Relaxed structures from a DFT study of SiH3 adsorbed on Si-terminated hexagonal MoSi2(10-11)

They can include metastable forms and reference structures, such as a clean host or a free molecule. Learned potentials proposed many of the starting structures, and made any amorphous part.

A slab (H3Mo18Si43), relaxed in rev-vdW-DF2 with the first 27 atoms held:
64
Lattice="10.3614 0 0 -1.1248 10.3002 0 0 0 22.5" pbc="T T F"
Si 4.466 0.665 6
Si 9.451 2.389 6.018
Si 7.545 4.098 6
Si 2.169 5.822 6.018
Si 0.262 7.532 6
Si 5.248 9.255 6.018
Si 1.502 1.751 6.596
Si 4.58 5.184 6.596
Si 7.659 8.617 6.596
Si 7.383 1.099 7.139
Mo 5.476 2.832 7.148
Si 0.1 4.532 7.139
Mo 8.555 6.265 7.148
Si 3.179 7.965 7.139
Mo 1.273 9.699 7.148
Mo 9.818 0.487 7.717
Mo 2.536 3.92 7.717
Mo 5.614 7.354 7.717
Si 3.408 1.566 8.296
Mo 8.417 3.292 8.287
Si 6.487 4.999 8.296
Mo 1.134 6.726 8.287
Si -0.796 8.433 8.296
Mo 4.213 10.159 8.287
Si 0.491 2.657 8.839
Si 3.57 6.09 8.839
Si 6.649 9.524 8.839
Si 1.388 0.372 9.367
Si 6.376 2.108 9.415
Si 4.472 3.802 9.367
Si 9.439 5.532 9.431
Si 7.549 7.243 9.384
Si 2.157 8.969 9.42
Si 1.48 4.906 10.046
Si 8.767 1.478 10.078
Si 4.558 8.338 10.074
Mo 2.34 2.559 10.48
Mo 5.446 5.981 10.522
Mo 8.502 9.425 10.478
Si 4.266 0.819 10.559
Si 7.346 4.287 10.647
Si 0.064 7.706 10.607
Mo 2.494 7.057 11.136
Mo 6.694 0.194 11.164
Mo 9.784 3.616 11.159
Mo 5.23 3.005 11.59
Mo 1.064 9.935 11.6
Mo 8.394 6.534 11.695
Si 0.316 1.285 11.835
Si 3.324 4.696 11.832
Si 6.428 8.135 11.831
Si 7.65 2.381 12.218
Si 0.462 5.782 12.2
Si 3.446 9.287 12.235
Si 8.715 0.028 12.819
Si 3.214 1.718 12.814
Si 4.449 6.951 12.821
Si -0.941 8.787 12.82
Si 1.475 3.443 12.865
Si 5.704 4.967 12.994
H 8.608 6.874 13.491
Si 7.622 5.658 14.129
H 8.431 4.531 14.687
H 7.243 6.562 15.261

A slab (H3Mo18Si43), relaxed in rev-vdW-DF2 with the first 27 atoms held:
64
Lattice="10.3614 0 0 -1.1248 10.3002 0 0 0 22.5" pbc="T T F"
Si 4.466 0.665 6
Si 9.451 2.389 6.018
Si 7.545 4.098 6
Si 2.169 5.822 6.018
Si 0.262 7.532 6
Si 5.248 9.255 6.018
Si 1.502 1.751 6.596
Si 4.58 5.184 6.596
Si 7.659 8.617 6.596
Si 7.383 1.099 7.139
Mo 5.476 2.832 7.148
Si 0.1 4.532 7.139
Mo 8.555 6.265 7.148
Si 3.179 7.965 7.139
Mo 1.273 9.699 7.148
Mo 9.818 0.487 7.717
Mo 2.536 3.92 7.717
Mo 5.614 7.354 7.717
Si 3.408 1.566 8.296
Mo 8.417 3.292 8.287
Si 6.487 4.999 8.296
Mo 1.134 6.726 8.287
Si -0.796 8.433 8.296
Mo 4.213 10.159 8.287
Si 0.491 2.657 8.839
Si 3.57 6.09 8.839
Si 6.649 9.524 8.839
Si 1.393 0.369 9.367
Si 6.382 2.095 9.436
Si 4.46 3.795 9.398
Si 9.444 5.537 9.423
Si 7.549 7.234 9.381
Si 2.162 8.957 9.416
Si 8.784 1.475 10.062
Si 1.495 4.919 10.07
Si 4.59 8.32 10.056
Mo 2.368 2.563 10.476
Mo 5.429 5.958 10.51
Mo 8.484 9.424 10.495
Si 4.245 0.819 10.554
Si 7.361 4.264 10.613
Si 0.068 7.706 10.583
Mo 6.676 0.205 11.204
Mo 9.822 3.627 11.155
Mo 2.503 7.058 11.166
Mo 8.354 6.486 11.618
Mo 1.05 9.924 11.604
Mo 5.311 2.995 11.737
Si 0.296 1.259 11.829
Si 3.395 4.702 11.822
Si 6.463 8.156 11.867
Si 7.841 2.405 12.216
Si 0.385 5.852 12.225
Si 3.426 9.208 12.164
Si 3.046 1.698 12.814
Si 1.518 3.518 12.83
Si 4.548 6.934 12.842
Si 9.382 8.62 12.836
Si 8.734 0.032 12.889
Si 6.33 5.386 12.892
H 5.665 3.887 13.317
Si 5.764 1.083 13.458
H 4.769 0.201 14.213
H 6.71 1.437 14.581

A slab (H3Mo18Si43), relaxed in rev-vdW-DF2 with the first 27 atoms held:
64
Lattice="10.3614 0 0 -1.1248 10.3002 0 0 0 22.5" pbc="T T F"
Si 4.466 0.665 6
Si 9.451 2.389 6.018
Si 7.545 4.098 6
Si 2.169 5.822 6.018
Si 0.262 7.532 6
Si 5.248 9.255 6.018
Si 1.502 1.751 6.596
Si 4.58 5.184 6.596
Si 7.659 8.617 6.596
Si 7.383 1.099 7.139
Mo 5.476 2.832 7.148
Si 0.1 4.532 7.139
Mo 8.555 6.265 7.148
Si 3.179 7.965 7.139
Mo 1.273 9.699 7.148
Mo 9.818 0.487 7.717
Mo 2.536 3.92 7.717
Mo 5.614 7.354 7.717
Si 3.408 1.566 8.296
Mo 8.417 3.292 8.287
Si 6.487 4.999 8.296
Mo 1.134 6.726 8.287
Si -0.796 8.433 8.296
Mo 4.213 10.159 8.287
Si 0.491 2.657 8.839
Si 3.57 6.09 8.839
Si 6.649 9.524 8.839
Si 1.389 0.374 9.365
Si 6.353 2.087 9.442
Si 4.474 3.796 9.375
Si 9.449 5.543 9.422
Si 7.552 7.242 9.373
Si 2.16 8.975 9.43
Si 8.764 1.489 10.099
Si 1.492 4.919 10.081
Si 4.58 8.332 10.065
Mo 2.352 2.563 10.467
Mo 5.42 5.974 10.472
Mo 8.476 9.432 10.499
Si 4.276 0.826 10.623
Si 7.356 4.276 10.566
Si 0.069 7.71 10.578
Mo 9.787 3.648 11.159
Mo 2.509 7.054 11.184
Mo 6.723 0.157 11.254
Mo 5.26 3.047 11.627
Mo 8.348 6.473 11.609
Mo 1.036 9.928 11.585
Si 0.336 1.318 11.824
Si 3.403 4.705 11.831
Si 6.461 8.092 11.797
Si 7.682 2.502 12.239
Si 0.388 5.854 12.235
Si 3.384 9.226 12.289
Si 3.149 1.743 12.82
Si 1.472 3.48 12.828
Si 6.321 5.156 12.822
Si 4.587 6.845 12.822
Si 9.421 8.56 12.825
Si 8.906 0.074 12.878
Si 5.226 10.266 13.755
H 3.608 9.587 13.872
H 6.046 1.142 14.631
H 5.665 9.133 14.63

A slab (H3Mo18Si43), relaxed in rev-vdW-DF2 with the first 27 atoms held:
64
Lattice="10.3614 0 0 -1.1248 10.3002 0 0 0 22.5" pbc="T T F"
Si 4.466 0.665 6
Si 9.451 2.389 6.018
Si 7.545 4.098 6
Si 2.169 5.822 6.018
Si 0.262 7.532 6
Si 5.248 9.255 6.018
Si 1.502 1.751 6.596
Si 4.58 5.184 6.596
Si 7.659 8.617 6.596
Si 7.383 1.099 7.139
Mo 5.476 2.832 7.148
Si 0.1 4.532 7.139
Mo 8.555 6.265 7.148
Si 3.179 7.965 7.139
Mo 1.273 9.699 7.148
Mo 9.818 0.487 7.717
Mo 2.536 3.92 7.717
Mo 5.614 7.354 7.717
Si 3.408 1.566 8.296
Mo 8.417 3.292 8.287
Si 6.487 4.999 8.296
Mo 1.134 6.726 8.287
Si -0.796 8.433 8.296
Mo 4.213 10.159 8.287
Si 0.491 2.657 8.839
Si 3.57 6.09 8.839
Si 6.649 9.524 8.839
Si 1.388 0.365 9.372
Si 6.368 2.098 9.415
Si 4.475 3.803 9.366
Si 9.442 5.544 9.429
Si 7.54 7.24 9.378
Si 2.152 8.961 9.423
Si 1.49 4.9 10.027
Si 8.77 1.463 10.074
Si 4.565 8.346 10.08
Mo 2.34 2.554 10.488
Mo 5.44 5.987 10.49
Mo 8.506 9.401 10.5
Si 4.271 0.832 10.566
Si 7.352 4.275 10.568
Si 0.069 7.659 10.643
Mo 9.773 3.623 11.132
Mo 6.697 0.206 11.177
Mo 2.525 7.058 11.155
Mo 5.248 3.042 11.609
Mo 8.342 6.482 11.634
Mo 1.051 9.927 11.61
Si 0.298 1.289 11.841
Si 3.316 4.681 11.81
Si 6.467 8.163 11.834
Si 7.677 2.442 12.212
Si 3.446 9.304 12.221
Si 0.476 5.678 12.283
Si 8.696 0.099 12.827
Si 3.233 1.722 12.821
Si 4.564 6.971 12.811
Si 1.459 3.401 12.877
Si 5.939 5.063 12.876
Si 9.365 8.879 12.879
H 7.453 5.596 13.152
Si -0.541 6.801 14.062
H 0.533 7.478 14.856
H 8.91 6.109 15.025

A slab (H3Mo18Si43), relaxed in rev-vdW-DF2 with the first 27 atoms held:
64
Lattice="10.3614 0 0 -1.1248 10.3002 0 0 0 22.5" pbc="T T F"
Si 4.466 0.665 6
Si 9.451 2.389 6.018
Si 7.545 4.098 6
Si 2.169 5.822 6.018
Si 0.262 7.532 6
Si 5.248 9.255 6.018
Si 1.502 1.751 6.596
Si 4.58 5.184 6.596
Si 7.659 8.617 6.596
Si 7.383 1.099 7.139
Mo 5.476 2.832 7.148
Si 0.1 4.532 7.139
Mo 8.555 6.265 7.148
Si 3.179 7.965 7.139
Mo 1.273 9.699 7.148
Mo 9.818 0.487 7.717
Mo 2.536 3.92 7.717
Mo 5.614 7.354 7.717
Si 3.408 1.566 8.296
Mo 8.417 3.292 8.287
Si 6.487 4.999 8.296
Mo 1.134 6.726 8.287
Si -0.796 8.433 8.296
Mo 4.213 10.159 8.287
Si 0.491 2.657 8.839
Si 3.57 6.09 8.839
Si 6.649 9.524 8.839
Si 1.388 0.372 9.374
Si 6.361 2.09 9.425
Si 4.468 3.807 9.382
Si 9.451 5.542 9.427
Si 7.545 7.238 9.379
Si 2.161 8.978 9.424
Si 8.773 1.476 10.083
Si 1.485 4.906 10.075
Si 4.564 8.349 10.068
Mo 2.34 2.552 10.478
Si 7.377 4.246 10.53
Mo 5.41 5.985 10.537
Mo 8.504 9.425 10.477
Si 4.278 0.828 10.589
Si 0.066 7.706 10.582
Mo 2.478 7.064 11.149
Mo 6.707 0.192 11.18
Mo 9.792 3.622 11.186
Mo 5.267 3.035 11.617
Mo 8.352 6.481 11.614
Mo 1.06 9.918 11.609
Si 0.319 1.273 11.828
Si 3.369 4.691 11.822
Si 6.479 8.143 11.839
Si 7.679 2.386 12.232
Si 0.396 5.844 12.226
Si 3.45 9.254 12.243
Si 6.503 5.02 12.726
Si 8.773 0.004 12.834
Si 3.227 1.723 12.817
Si 1.51 3.445 12.84
Si 4.499 6.968 12.759
Si 9.396 8.607 12.823
Si 4.581 6.369 15.053
H 4.288 4.931 15.319
H 5.891 6.753 15.653
H 3.498 7.209 15.655
